Relaxed surfaces of CoRu (Pmma)

Miller indices refer to the conventional cell with roughly a = 4.1 Å, b = 2.6 Å, c = 4.5 Å. A slab's termination, or an adsorbate's site, needn't be the most stable one. Unless it was free, the lattice is the bulk crystal's, which may come from another functional.

A (100) slab (12 Co and 12 Ru atoms), relaxed in r2SCAN:
24
Lattice="2.654 0 0 0 8.8433 0 0 0 24.7539" pbc="T T F"
Ru 1.327 1.48 7.255
Co 0 3.7 7.257
Ru 1.327 5.902 7.255
Co 0 8.122 7.257
Co 0 0.729 9.257
Ru 1.327 2.984 9.267
Co 0 5.151 9.257
Ru 1.327 7.406 9.267
Ru 1.327 1.446 11.337
Co 0 3.702 11.343
Ru 1.327 5.868 11.337
Co 0 8.123 11.343
Co 0 0.72 13.41
Ru 1.327 2.976 13.416
Co 0 5.142 13.41
Ru 1.327 7.397 13.416
Ru 1.327 1.437 15.487
Co 0 3.693 15.497
Ru 1.327 5.859 15.487
Co 0 8.114 15.497
Co 0 0.722 17.497
Ru 1.327 2.941 17.499
Co 0 5.143 17.497
Ru 1.327 7.363 17.499

A (100) slab with H added as an adsorbate (36 Co, 1 H and 36 Ru atoms, net moment 0.6 μB), relaxed in r2SCAN with the first 36 atoms held:
73
Lattice="7.9619 0 0 0 8.8433 0 0 0 24.7539" pbc="T T F"
Ru 1.327 1.48 6.005
Ru 3.981 1.48 6.005
Ru 6.635 1.48 6.005
Co 0 3.7 6.007
Co 2.654 3.7 6.007
Co 5.308 3.7 6.007
Ru 1.327 5.902 6.005
Ru 3.981 5.902 6.005
Ru 6.635 5.902 6.005
Co 0 8.122 6.007
Co 2.654 8.122 6.007
Co 5.308 8.122 6.007
Co 0 0.729 8.007
Co 2.654 0.729 8.007
Co 5.308 0.729 8.007
Ru 1.327 2.984 8.017
Ru 3.981 2.984 8.017
Ru 6.635 2.984 8.017
Co 0 5.151 8.007
Co 2.654 5.151 8.007
Co 5.308 5.151 8.007
Ru 1.327 7.406 8.017
Ru 3.981 7.406 8.017
Ru 6.635 7.406 8.017
Ru 1.327 1.446 10.087
Ru 3.981 1.446 10.087
Ru 6.635 1.446 10.087
Co 0 3.702 10.093
Co 2.654 3.702 10.093
Co 5.308 3.702 10.093
Ru 1.327 5.868 10.087
Ru 3.981 5.868 10.087
Ru 6.635 5.868 10.087
Co 0 8.123 10.093
Co 2.654 8.123 10.093
Co 5.308 8.123 10.093
Co 0 0.723 12.165
Co 2.648 0.722 12.16
Co 5.314 0.722 12.16
Ru 1.326 2.974 12.17
Ru 3.981 2.977 12.16
Ru 6.636 2.974 12.17
Co 0 5.14 12.161
Co 2.654 5.144 12.154
Co 5.308 5.144 12.154
Ru 1.325 7.398 12.166
Ru 3.981 7.4 12.165
Ru 6.637 7.398 12.166
Ru 1.329 1.443 14.243
Ru 3.981 1.435 14.225
Ru 6.633 1.443 14.243
Co 2.658 3.694 14.23
Co 5.304 3.694 14.23
Ru 1.327 5.856 14.231
Ru 3.981 5.858 14.228
Ru 6.635 5.856 14.231
Co 2.653 8.113 14.244
Co 5.309 8.113 14.244
Co 0 3.688 14.268
Co 0 8.121 14.252
Co 2.663 0.712 16.241
Co 5.299 0.712 16.241
Ru 3.981 2.947 16.228
Co 0 5.143 16.246
Co 2.656 5.134 16.236
Co 5.306 5.134 16.236
Ru 1.331 7.354 16.244
Ru 3.981 7.358 16.246
Ru 6.631 7.354 16.244
Co 0 0.706 16.273
Ru 1.358 2.948 16.271
Ru 6.604 2.948 16.271
H 0 2.206 17.284

A (100) slab with H added as an adsorbate (36 Co, 1 H and 36 Ru atoms, net moment 0.2 μB), relaxed in r2SCAN with the first 36 atoms held:
73
Lattice="7.9619 0 0 0 8.8433 0 0 0 24.7539" pbc="T T F"
Ru 1.327 1.48 6.005
Ru 3.981 1.48 6.005
Ru 6.635 1.48 6.005
Co 0 3.7 6.007
Co 2.654 3.7 6.007
Co 5.308 3.7 6.007
Ru 1.327 5.902 6.005
Ru 3.981 5.902 6.005
Ru 6.635 5.902 6.005
Co 0 8.122 6.007
Co 2.654 8.122 6.007
Co 5.308 8.122 6.007
Co 0 0.729 8.007
Co 2.654 0.729 8.007
Co 5.308 0.729 8.007
Ru 1.327 2.984 8.017
Ru 3.981 2.984 8.017
Ru 6.635 2.984 8.017
Co 0 5.151 8.007
Co 2.654 5.151 8.007
Co 5.308 5.151 8.007
Ru 1.327 7.406 8.017
Ru 3.981 7.406 8.017
Ru 6.635 7.406 8.017
Ru 1.327 1.446 10.087
Ru 3.981 1.446 10.087
Ru 6.635 1.446 10.087
Co 0 3.702 10.093
Co 2.654 3.702 10.093
Co 5.308 3.702 10.093
Ru 1.327 5.868 10.087
Ru 3.981 5.868 10.087
Ru 6.635 5.868 10.087
Co 0 8.123 10.093
Co 2.654 8.123 10.093
Co 5.308 8.123 10.093
Co 0 0.722 12.163
Co 2.651 0.723 12.157
Co 5.311 0.723 12.157
Ru 1.324 2.978 12.171
Ru 3.981 2.982 12.161
Ru 6.638 2.978 12.17
Co 0 5.142 12.163
Co 2.655 5.148 12.16
Co 5.307 5.148 12.16
Ru 1.325 7.397 12.167
Ru 3.981 7.402 12.165
Ru 6.637 7.397 12.167
Ru 1.334 1.435 14.231
Ru 3.981 1.432 14.224
Ru 6.628 1.435 14.231
Co 2.656 3.696 14.235
Co 5.307 3.696 14.235
Ru 1.321 5.855 14.241
Ru 3.981 5.862 14.23
Ru 6.641 5.855 14.241
Co 0 8.116 14.243
Co 2.653 8.113 14.243
Co 5.309 8.113 14.243
Co 0 3.687 14.266
Co 0 0.732 16.241
Co 2.654 0.721 16.244
Co 5.308 0.721 16.244
Ru 3.981 2.942 16.229
Co 2.667 5.151 16.241
Co 5.295 5.151 16.241
Ru 1.328 7.366 16.243
Ru 3.981 7.379 16.245
Ru 6.634 7.366 16.242
Ru 1.377 2.949 16.267
Ru 6.584 2.949 16.268
Co 0 5.161 16.324
H 0 3.655 17.294

A (100) slab with CH3 added as an adsorbate (1 C, 36 Co, 3 H and 36 Ru atoms, net moment 0.8 μB), relaxed in r2SCAN with the first 36 atoms held:
76
Lattice="7.9619 0 0 0 8.8433 0 0 0 24.7539" pbc="T T F"
Ru 1.327 1.48 6.005
Ru 3.981 1.48 6.005
Ru 6.635 1.48 6.005
Co 0 3.7 6.007
Co 2.654 3.7 6.007
Co 5.308 3.7 6.007
Ru 1.327 5.902 6.005
Ru 3.981 5.902 6.005
Ru 6.635 5.902 6.005
Co 0 8.122 6.007
Co 2.654 8.122 6.007
Co 5.308 8.122 6.007
Co 0 0.729 8.007
Co 2.654 0.729 8.007
Co 5.308 0.729 8.007
Ru 1.327 2.984 8.017
Ru 3.981 2.984 8.017
Ru 6.635 2.984 8.017
Co 0 5.151 8.007
Co 2.654 5.151 8.007
Co 5.308 5.151 8.007
Ru 1.327 7.406 8.017
Ru 3.981 7.406 8.017
Ru 6.635 7.406 8.017
Ru 1.327 1.446 10.087
Ru 3.981 1.446 10.087
Ru 6.635 1.446 10.087
Co 0 3.702 10.093
Co 2.654 3.702 10.093
Co 5.308 3.702 10.093
Ru 1.327 5.868 10.087
Ru 3.981 5.868 10.087
Ru 6.635 5.868 10.087
Co 0 8.123 10.093
Co 2.654 8.123 10.093
Co 5.308 8.123 10.093
Co 0.01 0.722 12.162
Co 2.654 0.725 12.166
Co 5.298 0.722 12.162
Ru 1.329 2.973 12.173
Ru 3.979 2.973 12.173
Ru 6.635 2.981 12.154
Co 0 5.145 12.155
Co 2.654 5.138 12.162
Co 5.308 5.145 12.155
Ru 1.33 7.398 12.166
Ru 3.978 7.398 12.166
Ru 6.635 7.398 12.165
Ru 1.326 1.435 14.245
Ru 3.982 1.435 14.245
Ru 6.635 1.445 14.215
Co 0.004 3.689 14.228
Co 5.304 3.69 14.227
Ru 1.327 5.85 14.23
Ru 3.981 5.85 14.23
Ru 6.635 5.851 14.232
Co 2.654 8.119 14.246
Co 5.311 8.112 14.242
Co 7.958 8.112 14.242
Co 2.654 3.683 14.281
Co 5.349 0.705 16.229
Co 7.922 0.705 16.229
Ru 6.635 2.959 16.216
Co 0.011 5.131 16.238
Co 5.297 5.131 16.238
Co 2.654 5.156 16.235
Ru 6.635 7.347 16.249
Ru 1.326 7.362 16.235
Ru 3.983 7.362 16.235
Co 2.654 0.736 16.311
Ru 1.298 2.931 16.29
Ru 4.01 2.931 16.29
C 2.653 2.163 17.929
H 2.653 1.134 18.341
H 1.766 2.673 18.372
H 3.542 2.671 18.372

A (100) slab with CH3 added as an adsorbate (1 C, 36 Co, 3 H and 36 Ru atoms, net moment 0.6 μB), relaxed in r2SCAN with the first 36 atoms held:
76
Lattice="7.9619 0 0 0 8.8433 0 0 0 24.7539" pbc="T T F"
Ru 1.327 1.48 6.005
Ru 3.981 1.48 6.005
Ru 6.635 1.48 6.005
Co 0 3.7 6.007
Co 2.654 3.7 6.007
Co 5.308 3.7 6.007
Ru 1.327 5.902 6.005
Ru 3.981 5.902 6.005
Ru 6.635 5.902 6.005
Co 0 8.122 6.007
Co 2.654 8.122 6.007
Co 5.308 8.122 6.007
Co 0 0.729 8.007
Co 2.654 0.729 8.007
Co 5.308 0.729 8.007
Ru 1.327 2.984 8.017
Ru 3.981 2.984 8.017
Ru 6.635 2.984 8.017
Co 0 5.151 8.007
Co 2.654 5.151 8.007
Co 5.308 5.151 8.007
Ru 1.327 7.406 8.017
Ru 3.981 7.406 8.017
Ru 6.635 7.406 8.017
Ru 1.327 1.446 10.087
Ru 3.981 1.446 10.087
Ru 6.635 1.446 10.087
Co 0 3.702 10.093
Co 2.654 3.702 10.093
Co 5.308 3.702 10.093
Ru 1.327 5.868 10.087
Ru 3.981 5.868 10.087
Ru 6.635 5.868 10.087
Co 0 8.123 10.093
Co 2.654 8.123 10.093
Co 5.308 8.123 10.093
Co 0 0.721 12.162
Co 2.651 0.726 12.161
Co 5.311 0.726 12.161
Ru 1.326 2.975 12.165
Ru 3.981 2.982 12.164
Ru 6.636 2.975 12.165
Co 0 5.143 12.151
Co 2.651 5.146 12.158
Co 5.311 5.146 12.158
Ru 1.325 7.402 12.173
Ru 3.981 7.406 12.162
Ru 6.637 7.402 12.173
Ru 1.321 1.431 14.242
Ru 3.981 1.441 14.223
Ru 6.641 1.431 14.242
Co 0 3.695 14.236
Co 2.651 3.695 14.239
Co 5.311 3.695 14.239
Ru 1.33 5.86 14.227
Ru 3.981 5.854 14.221
Ru 6.632 5.86 14.227
Co 2.659 8.115 14.241
Co 5.303 8.115 14.241
Co 0 8.111 14.263
Co 2.674 0.739 16.231
Co 5.288 0.739 16.231
Ru 1.326 2.953 16.236
Ru 3.981 2.959 16.24
Ru 6.636 2.953 16.236
Co 0 5.147 16.233
Co 2.65 5.147 16.244
Co 5.312 5.147 16.244
Ru 3.981 7.359 16.227
Co 0 0.726 16.321
Ru 1.379 7.371 16.283
Ru 6.583 7.37 16.282
C 0 8.167 17.934
H 0.884 7.625 18.35
H 7.077 7.626 18.348
H 0 0.323 18.401

A (100) slab with CH3 added as an adsorbate (1 C, 36 Co, 3 H and 36 Ru atoms), relaxed in r2SCAN with the first 36 atoms held:
76
Lattice="7.9619 0 0 0 8.8433 0 0 0 24.7539" pbc="T T F"
Ru 1.327 1.48 6.005
Ru 3.981 1.48 6.005
Ru 6.635 1.48 6.005
Co 0 3.7 6.007
Co 2.654 3.7 6.007
Co 5.308 3.7 6.007
Ru 1.327 5.902 6.005
Ru 3.981 5.902 6.005
Ru 6.635 5.902 6.005
Co 0 8.122 6.007
Co 2.654 8.122 6.007
Co 5.308 8.122 6.007
Co 0 0.729 8.007
Co 2.654 0.729 8.007
Co 5.308 0.729 8.007
Ru 1.327 2.984 8.017
Ru 3.981 2.984 8.017
Ru 6.635 2.984 8.017
Co 0 5.151 8.007
Co 2.654 5.151 8.007
Co 5.308 5.151 8.007
Ru 1.327 7.406 8.017
Ru 3.981 7.406 8.017
Ru 6.635 7.406 8.017
Ru 1.327 1.446 10.087
Ru 3.981 1.446 10.087
Ru 6.635 1.446 10.087
Co 0 3.702 10.093
Co 2.654 3.702 10.093
Co 5.308 3.702 10.093
Ru 1.327 5.868 10.087
Ru 3.981 5.868 10.087
Ru 6.635 5.868 10.087
Co 0 8.123 10.093
Co 2.654 8.123 10.093
Co 5.308 8.123 10.093
Co 0.005 0.722 12.165
Co 2.649 0.722 12.165
Co 5.308 0.722 12.168
Ru 1.327 2.975 12.171
Ru 3.981 2.971 12.162
Ru 6.635 2.971 12.162
Co 2.658 5.14 12.156
Co 5.308 5.142 12.154
Co 7.958 5.14 12.156
Ru 1.327 7.395 12.169
Ru 3.979 7.398 12.166
Ru 6.637 7.398 12.166
Ru 1.327 1.447 14.236
Ru 3.975 1.428 14.248
Ru 6.641 1.428 14.248
Co 0.001 3.68 14.244
Co 2.653 3.68 14.244
Co 5.308 3.69 14.224
Ru 1.327 5.838 14.224
Ru 3.98 5.852 14.231
Ru 6.636 5.852 14.231
Co 0 8.12 14.246
Co 2.653 8.12 14.246
Co 5.308 8.103 14.242
Ru 4.018 2.959 16.229
Ru 6.598 2.959 16.229
Co 2.656 5.131 16.243
Co 5.308 5.149 16.241
Co 7.96 5.131 16.243
Ru 1.327 7.313 16.223
Ru 3.976 7.369 16.237
Ru 6.64 7.369 16.237
Co 0.019 0.716 16.299
Co 2.635 0.716 16.299
Co 5.308 0.711 16.253
Ru 1.327 2.954 16.295
C 1.327 1.435 17.902
H 0.436 0.862 18.251
H 2.218 0.862 18.251
H 1.327 2.364 18.502

A (100) slab (8 Co and 8 Ru atoms), relaxed in RPBE:
16
Lattice="2.6615 0 0 0 8.9809 0 0 0 20.6717" pbc="T T F"
Ru 1.331 1.505 7.244
Ru 1.331 5.995 7.244
Co 0 3.758 7.26
Co 0 8.248 7.26
Co 0 0.725 9.275
Ru 1.331 3.021 9.289
Co 0 5.215 9.275
Ru 1.331 7.512 9.289
Ru 1.331 1.469 11.383
Co 0 3.766 11.396
Ru 1.331 5.959 11.383
Co 0 8.256 11.396
Co 0 0.733 13.412
Ru 1.331 2.986 13.427
Co 0 5.223 13.412
Ru 1.331 7.476 13.427

A (100) slab with H added as an adsorbate (16 Co, 1 H and 16 Ru atoms, net moment 0.3 μB), relaxed in RPBE with the first 16 atoms held:
33
Lattice="5.323 0 0 0 8.9809 0 0 0 20.6717" pbc="T T F"
Ru 1.331 1.505 5.994
Ru 3.992 1.505 5.994
Co 0 3.758 6.01
Co 2.661 3.758 6.01
Ru 1.331 5.995 5.994
Ru 3.992 5.995 5.994
Co 0 8.248 6.01
Co 2.661 8.248 6.01
Co 0 0.725 8.025
Co 2.661 0.725 8.025
Ru 1.331 3.021 8.039
Ru 3.992 3.021 8.039
Co 0 5.215 8.025
Co 2.661 5.215 8.025
Ru 1.331 7.512 8.039
Ru 3.992 7.512 8.039
Ru 1.327 1.466 10.128
Ru 3.996 1.466 10.128
Co 0 3.772 10.146
Co 2.661 3.762 10.144
Ru 1.334 5.963 10.131
Ru 3.989 5.963 10.131
Co 2.661 8.261 10.121
Co 0 8.248 10.156
Co 2.661 0.732 12.148
Co 0 0.724 12.161
Ru 1.326 2.975 12.173
Ru 3.997 2.975 12.173
Co 0 5.214 12.174
Co 2.661 5.198 12.153
Ru 1.367 7.48 12.193
Ru 3.956 7.48 12.193
H 0 6.703 13.214

A (100) slab with H added as an adsorbate (16 Co, 1 H and 16 Ru atoms, net moment 0.2 μB), relaxed in RPBE with the first 16 atoms held:
33
Lattice="5.323 0 0 0 8.9809 0 0 0 20.6717" pbc="T T F"
Ru 1.331 1.505 5.994
Ru 3.992 1.505 5.994
Co 0 3.758 6.01
Co 2.661 3.758 6.01
Ru 1.331 5.995 5.994
Ru 3.992 5.995 5.994
Co 0 8.248 6.01
Co 2.661 8.248 6.01
Co 0 0.725 8.025
Co 2.661 0.725 8.025
Ru 1.331 3.021 8.039
Ru 3.992 3.021 8.039
Co 0 5.215 8.025
Co 2.661 5.215 8.025
Ru 1.331 7.512 8.039
Ru 3.992 7.512 8.039
Ru 1.325 1.473 10.133
Ru 3.998 1.473 10.133
Co 0 3.774 10.139
Co 2.661 3.764 10.144
Ru 1.337 5.963 10.125
Ru 3.986 5.963 10.125
Co 2.661 8.267 10.128
Co 0 8.25 10.153
Co 0 5.233 12.149
Co 0 0.732 12.197
Co 2.661 0.759 12.151
Ru 1.32 2.993 12.172
Ru 4.003 2.993 12.172
Co 2.661 5.214 12.155
Ru 1.388 7.478 12.198
Ru 3.935 7.478 12.198
H 0 8.213 13.217

A (100) slab with H added as an adsorbate (16 Co, 1 H and 16 Ru atoms, net moment 0.1 μB), relaxed in RPBE with the first 16 atoms held:
33
Lattice="5.323 0 0 0 8.9809 0 0 0 20.6717" pbc="T T F"
Ru 1.331 1.505 5.994
Ru 3.992 1.505 5.994
Co 0 3.758 6.01
Co 2.661 3.758 6.01
Ru 1.331 5.995 5.994
Ru 3.992 5.995 5.994
Co 0 8.248 6.01
Co 2.661 8.248 6.01
Co 0 0.725 8.025
Co 2.661 0.725 8.025
Ru 1.331 3.021 8.039
Ru 3.992 3.021 8.039
Co 0 5.215 8.025
Co 2.661 5.215 8.025
Ru 1.331 7.512 8.039
Ru 3.992 7.512 8.039
Ru 1.331 1.467 10.13
Ru 3.992 1.471 10.128
Ru 1.331 5.97 10.124
Ru 3.992 5.961 10.13
Co 2.664 8.255 10.142
Co 5.32 8.255 10.142
Co 0.007 3.769 10.151
Co 2.655 3.769 10.151
Co 2.665 0.726 12.152
Co 5.32 0.726 12.152
Ru 1.331 2.96 12.174
Ru 3.992 2.986 12.169
Co 2.674 5.211 12.186
Co 5.311 5.211 12.186
Ru 1.331 7.489 12.2
Ru 3.992 7.493 12.164
H 1.331 5.908 13.137
